Relaxed structures: SbI3

In SbI3, every I atom was replaced by Cl or Br. Each began in the structure of SbI3, and the atoms and the lattice relaxed within its symmetry.

SbI3 (P-31m), relaxed in LDA (CP2K):
{"group": "P-31m", "cell": {"a": 7.319, "c": 6.746}, "sites": [["I", "6k", 0, 0.3322, 0.2614], ["Sb", "2c", "1/3", "2/3", 0]]}

SbCl3 (P-31m), unstable to distortion according to a learned potential, relaxed in r2SCAN+rVV10 (our DFT code):
{"group": "P-31m", "cell": {"a": 6.712, "c": 5.999}, "sites": [["Cl", "6k", 0, 0.3439, 0.2516], ["Sb", "2c", "1/3", "2/3", 0]]}

SbCl3 (P-31m), unstable to distortion according to a learned potential, relaxed in rVV10 (our DFT code):
{"group": "P-31m", "cell": {"a": 6.784, "c": 5.919}, "sites": [["Cl", "6k", 0, 0.3403, 0.2578], ["Sb", "2c", "1/3", "2/3", 0]]}

SbCl3 (P-31m), unstable to distortion according to a learned potential, relaxed in LDA (CP2K):
{"group": "P-31m", "cell": {"a": 6.622, "c": 5.74}, "sites": [["Cl", "6k", 0, 0.3394, 0.2625], ["Sb", "2c", "1/3", "2/3", 0]]}

SbBr3 (P-31m), relaxed in r2SCAN+rVV10 (our DFT code):
{"group": "P-31m", "cell": {"a": 6.954, "c": 6.388}, "sites": [["Br", "6k", 0, 0.3381, 0.2548], ["Sb", "2c", "1/3", "2/3", 0]]}

SbBr3 (P-31m), relaxed in rVV10 (our DFT code):
{"group": "P-31m", "cell": {"a": 7.03, "c": 6.311}, "sites": [["Br", "6k", 0, 0.3332, 0.2616], ["Sb", "2c", "1/3", "2/3", 0]]}

SbBr3 (P-31m), relaxed in LDA (CP2K):
{"group": "P-31m", "cell": {"a": 6.889, "c": 6.149}, "sites": [["Br", "6k", 0, 0.3344, 0.2637], ["Sb", "2c", "1/3", "2/3", 0]]}
